Relaxed point defects in ScHf3N4 (Pm-3m)

Each is one defect in a periodic cell, named by the atoms that it adds and removes. Nearby atoms may have rearranged, and its site needn't be the most stable one. Unless it was free, the lattice is the bulk crystal's, which may come from another functional.

One interstitial H atom (HHf12N16Sc4), relaxed in r2SCAN with the lattice free:
33
Lattice="-4.5253 -4.5268 -4.5268 -4.5268 -4.5253 4.5268 -4.5268 4.5268 -4.5253" pbc="T T T"
N -9.005 -2.189 -4.615
N -6.815 0.003 -4.557
N -4.569 2.249 -4.557
Sc -9.103 -4.515 -4.517
Hf -11.327 -2.291 -4.51
Hf -6.813 -2.265 -4.546
N -4.536 -2.278 -4.525
Sc -4.55 -0.016 -4.529
H -10.214 -3.404 -3.406
Hf -11.327 -4.508 -2.293
Hf -6.813 -4.544 -2.267
N -4.536 -4.524 -2.28
Hf -9.11 -2.291 -2.293
N -6.849 -2.28 -2.282
Hf -4.573 -2.261 -2.263
Hf -6.827 -0.017 -2.28
N -4.561 -0.005 -2.258
Hf -2.305 0.007 -2.263
Hf -4.549 2.261 -2.28
N -2.286 2.282 -2.282
N -9.005 -4.613 -2.191
N -2.375 -2.191 -2.193
N -6.904 -0.086 -0.088
N -6.815 -4.555 0.001
Sc -4.55 -4.528 -0.018
Hf -6.827 -2.278 -0.019
N -4.561 -2.257 -0.007
Hf -2.305 -2.261 0.005
N -2.31 -0.005 -0.007
Sc -0.039 -0.016 -0.018
N -4.569 -4.555 2.247
Hf -4.549 -2.278 2.26
N -2.286 -2.28 2.281

One interstitial O atom (Hf24N32OSc8), relaxed in r2SCAN with the lattice free:
65
Lattice="9.078 0.0012 0.0012 0.0012 9.078 -0.0012 0.0012 -0.0012 9.078" pbc="T T T"
O 3.406 1.122 1.12
Hf 4.552 2.287 2.284
N 6.769 2.267 2.264
Hf 9.044 2.275 2.272
N 4.537 4.51 2.28
Hf 6.806 4.54 2.262
N 9.062 4.546 2.28
Hf 2.255 4.563 2.271
N 2.263 6.838 2.263
Hf 4.546 6.79 2.268
N 6.811 6.797 2.273
Hf 9.068 6.802 2.262
N 0.02 9.07 2.279
Hf 2.243 9.055 2.283
Hf 6.818 9.062 2.268
N 2.085 2.444 2.441
N 4.715 8.893 2.45
Sc 9.071 0.001 4.534
N 4.537 2.283 4.507
Hf 6.806 2.265 4.537
N 9.062 2.282 4.543
N 2.248 4.545 4.542
Sc 4.529 4.536 4.533
N 6.806 4.532 4.529
Sc 9.069 4.539 4.536
Hf 2.265 6.801 4.536
N 4.548 6.789 4.543
Hf 6.815 6.793 4.541
N 9.076 6.802 4.529
N 2.247 9.07 4.506
Sc 4.543 9.065 4.546
N 6.819 9.06 4.543
Hf 2.255 2.274 4.56
N 2.263 2.266 6.835
Hf 4.546 2.271 6.787
N 6.811 2.276 6.794
Hf 9.068 2.265 6.799
Hf 2.265 4.539 6.798
N 4.548 4.546 6.786
Hf 6.815 4.544 6.79
N 9.076 4.532 6.799
N 2.255 6.795 6.792
Hf 4.536 6.8 6.797
N 6.803 6.806 6.803
Hf 9.064 6.793 6.79
Hf 2.259 9.061 6.786
N 4.544 9.064 6.812
Hf 6.808 9.072 6.797
N 9.062 9.06 6.786
N 4.715 2.453 8.89
N 2.077 8.892 8.889
N 0.02 2.281 9.067
Hf 2.243 2.285 9.052
Hf 6.818 2.271 9.059
N 2.247 4.509 9.067
Sc 4.543 4.549 9.063
N 6.819 4.546 9.057
Sc 9.072 4.536 9.076
Hf 2.259 6.789 9.058
N 4.544 6.815 9.061
Hf 6.808 6.8 9.069
N 9.062 6.789 9.057
Sc 4.548 9.06 9.057
N 6.793 9.064 9.061
Sc 9.06 9.065 9.063

One interstitial F atom (FHf24N32Sc8), relaxed in r2SCAN with the lattice free:
65
Lattice="9.0779 0.0053 0.0053 0.0053 9.0779 -0.0053 0.0053 -0.0053 9.0779" pbc="T T T"
Hf 6.803 2.273 0.007
Hf 2.251 6.792 0.002
F 3.416 1.102 1.099
Hf 6.803 0.01 2.27
Hf 4.595 2.319 2.316
N 6.783 2.27 2.267
Hf 9.033 2.274 2.271
N 4.539 4.514 2.278
Hf 6.802 4.518 2.262
N 9.057 4.544 2.278
Hf 2.249 4.563 2.265
Hf 0.006 6.794 2.256
N 2.253 6.813 2.262
Hf 4.513 6.792 2.264
N 6.806 6.795 2.267
Hf 2.205 9.001 2.31
N 0.009 9.057 2.272
N 2.117 2.401 2.398
N 4.689 8.912 2.425
N 4.539 2.281 4.511
Hf 6.802 2.265 4.515
N 9.057 2.281 4.541
N 2.242 4.539 4.536
Sc 4.525 4.537 4.534
N 6.807 4.534 4.531
Sc 9.063 4.538 4.535
Hf 2.259 6.794 4.509
N 4.537 6.783 4.538
N 9.067 6.794 4.531
N 2.243 9.057 4.506
Sc 4.543 9.058 4.538
N 6.818 9.064 4.538
Sc 9.064 9.076 4.534
Hf 2.249 2.268 4.56
Hf 6.809 6.792 4.563
Hf 2.251 0.005 6.789
Hf 0.006 2.259 6.791
N 2.253 2.265 6.81
Hf 4.513 2.267 6.789
N 6.806 2.27 6.792
Hf 2.259 4.512 6.791
N 4.537 4.54 6.78
N 9.067 4.534 6.791
Hf 6.809 4.566 6.789
N 2.253 6.79 6.787
Hf 4.564 6.796 6.793
N 6.804 6.797 6.794
Hf 9.035 6.792 6.789
Hf 6.805 9.037 6.793
N 4.54 9.061 6.798
N 9.061 9.064 6.78
N 4.689 2.427 8.909
N 2.096 8.907 8.904
Hf 2.205 2.313 8.998
Hf 6.805 6.796 9.034
Sc 4.589 9.012 9.009
N 0.009 2.275 9.054
N 2.243 4.509 9.054
Sc 4.543 4.541 9.055
N 6.818 4.54 9.061
Sc 9.064 4.537 9.073
N 4.54 6.801 9.058
N 9.061 6.783 9.061
N 6.8 9.061 9.058
Sc 9.06 9.058 9.055

One interstitial Co atom (CoHf24N32Sc8), relaxed in r2SCAN with the lattice free:
65
Lattice="9.1287 -0.0495 0 -0.0495 9.1287 0 0 0 9.0229" pbc="T T T"
Hf 0.02 2.342 2.19
Hf 2.201 4.523 2.19
Hf 6.844 -0.012 2.264
N 9.122 -0.021 2.263
N 2.337 2.206 2.289
Hf 4.558 2.264 2.274
N 6.85 2.275 2.251
N 4.514 4.55 2.263
Hf 6.799 4.556 2.275
N 9.005 4.617 2.305
N 2.219 6.822 2.251
Hf 4.506 6.828 2.264
N 6.774 6.849 2.262
Hf 9.066 6.824 2.275
Hf 2.23 9.114 2.274
N 4.527 9.095 2.268
N 2.284 -0.007 4.504
N 6.845 -0.004 4.504
Sc 9.116 -0.02 4.503
N -0.007 2.298 4.503
Hf 2.256 2.287 4.504
N 4.55 2.259 4.504
Hf 6.848 2.256 4.503
Sc 9.084 4.538 4.504
N 2.245 4.55 4.503
Sc 4.514 4.556 4.503
N 6.792 4.551 4.504
Hf 2.238 6.824 4.503
N 4.498 6.827 4.504
N 9.071 6.83 4.504
Hf 6.768 6.855 4.504
Sc 4.522 9.101 4.503
Hf 6.844 -0.012 6.743
N 9.122 -0.021 6.744
N 2.338 2.206 6.718
Hf 4.558 2.264 6.733
N 4.514 4.55 6.744
Hf 6.799 4.557 6.732
N 9.005 4.617 6.702
Hf 4.506 6.828 6.744
N 6.774 6.849 6.745
Hf 9.066 6.824 6.732
Hf 2.23 9.114 6.733
N 4.527 9.095 6.739
Hf 0.021 2.342 6.817
N 6.85 2.275 6.756
Hf 2.201 4.523 6.817
N 2.219 6.822 6.756
N 6.848 0.004 9.015
Hf 2.544 1.999 9.015
N 8.984 2.051 9.015
N 4.626 2.248 9.015
Hf 6.795 2.237 9.015
Co 0.997 3.546 9.014
N 6.695 4.54 9.015
Sc 4.559 4.571 9.015
N 2.443 4.688 9.015
Sc 8.75 4.873 9.015
N 4.49 6.824 9.015
Hf 2.257 6.877 9.015
Hf 6.72 6.902 9.015
N 9.083 6.927 9.015
N 2.245 9.046 9.015
Sc 4.558 9.064 9.015
Sc 9.051 9.064 9.015

One interstitial Cl atom (ClHf24N32Sc8), relaxed in r2SCAN with the lattice free:
65
Lattice="9.1096 0.0005 -0.0005 0.0005 9.1368 0.0018 -0.0005 0.0018 9.1368" pbc="T T T"
Hf 2.271 1.956 0.007
N 4.591 2.215 0.039
Hf 6.857 2.239 0.036
N 0.017 2.25 0.029
N 6.923 4.534 0.022
Sc 4.84 4.55 0.006
N 4.546 6.828 0.022
Hf 6.84 6.839 0.041
Hf 2.283 6.94 0.005
N 2.286 9.022 0.015
Sc 4.595 9.089 0.023
N 6.834 9.115 0.032
Sc 9.08 9.103 0.038
Cl 2.519 4.321 0.235
N 8.935 7.017 0.236
N 2.304 2.231 2.325
Hf 0.046 2.262 2.294
Hf 4.557 2.268 2.288
N 6.861 2.255 2.301
N 0.017 4.527 2.306
N 4.591 4.517 2.341
Hf 6.857 4.52 2.317
Hf 0.018 6.813 2.327
N 2.289 6.816 2.27
Hf 4.556 6.78 2.292
N 6.838 6.83 2.327
Hf 2.297 9.096 2.325
N 4.568 9.09 2.305
N 9.109 9.118 2.332
Hf 6.832 9.12 2.358
Hf 2.271 4.549 2.6
Hf 2.297 2.233 4.597
Hf 6.831 2.199 4.572
N 9.108 2.226 4.575
N 4.567 2.252 4.603
Sc 4.594 4.535 4.604
N 6.833 4.525 4.577
Sc 9.079 4.52 4.59
N 0.007 6.838 4.613
N 4.595 6.84 4.58
Hf 2.312 6.853 4.567
Hf 6.839 6.859 4.582
Sc 0.001 9.107 4.588
N 2.307 9.116 4.578
Sc 4.596 9.113 4.581
N 6.855 9.093 4.602
N 2.285 4.543 4.671
N 8.935 4.321 6.676
N 2.503 7.023 6.672
Hf 2.283 4.553 6.753
Hf 2.312 9.127 6.842
Hf 6.839 9.113 6.835
Hf 0.017 2.231 6.88
N 6.837 2.231 6.863
N 2.288 2.288 6.877
Hf 4.556 2.266 6.913
N 4.546 4.535 6.865
Hf 6.84 4.517 6.854
Hf 0.016 6.833 6.861
Hf 4.601 6.812 6.882
N 6.881 6.828 6.866
N 0.007 9.081 6.856
N 4.595 9.114 6.855
N 1.158 5.683 8.012
Sc 9.036 4.56 9.134

One interstitial C atom (CHf24N32Sc8), relaxed in r2SCAN with the lattice free:
65
Lattice="9.0808 0.0227 0.0227 0.023 9.0808 -0.0229 0.023 -0.0229 9.0808" pbc="T T T"
N 8.965 4.68 2.122
Hf 4.567 2.231 2.228
Hf 9.004 2.185 2.182
C 2.29 2.251 2.248
N 6.823 2.251 2.248
Hf 6.827 4.526 2.237
Hf 2.379 4.619 2.159
N 4.587 4.557 2.229
Hf 0.038 6.795 2.215
N 2.313 6.799 2.225
Hf 4.581 6.827 2.241
N 6.845 6.8 2.23
Hf 2.333 9.055 2.205
N 4.59 9.055 2.232
Hf 6.818 9.064 2.241
N 9.088 9.057 2.229
N 1.456 3.086 3.083
Sc 0.155 4.386 4.383
Hf 6.827 2.24 4.523
Sc 4.577 4.529 4.526
N 6.877 4.508 4.505
N 0.056 6.745 4.482
Hf 2.324 6.795 4.5
N 4.601 6.794 4.508
Hf 6.868 6.777 4.548
Sc 0.035 9.045 4.503
N 2.332 9.035 4.531
Sc 4.605 9.04 4.514
N 6.851 9.044 4.508
Hf 2.379 2.162 4.616
N 4.587 2.232 4.554
N 8.965 2.125 4.677
N 2.439 4.657 4.654
N 0.056 4.485 6.742
Hf 0.038 2.218 6.792
N 2.313 2.228 6.796
Hf 4.581 2.244 6.824
N 6.845 2.233 6.797
Hf 2.324 4.503 6.792
N 4.601 4.511 6.791
Hf 6.868 4.551 6.774
N 2.331 6.777 6.774
Hf 4.644 6.779 6.776
N 6.87 6.775 6.772
Hf 9.094 6.777 6.774
N 0.053 9.021 6.768
Hf 2.321 9.041 6.801
Hf 6.866 9.001 6.776
N 4.593 9.052 6.782
Sc 0.035 4.506 9.042
N 2.332 4.534 9.032
Sc 4.605 4.517 9.037
N 6.851 4.511 9.041
N 0.053 6.771 9.018
Hf 2.321 6.804 9.038
N 4.593 6.785 9.049
Hf 6.866 6.779 8.998
Sc 0.047 9.017 9.014
N 2.329 9.032 9.029
Sc 4.599 9.046 9.043
N 6.86 9.052 9.049
Hf 2.333 2.208 9.052
N 4.59 2.235 9.052
Hf 6.818 2.244 9.061
N 9.088 2.232 9.054
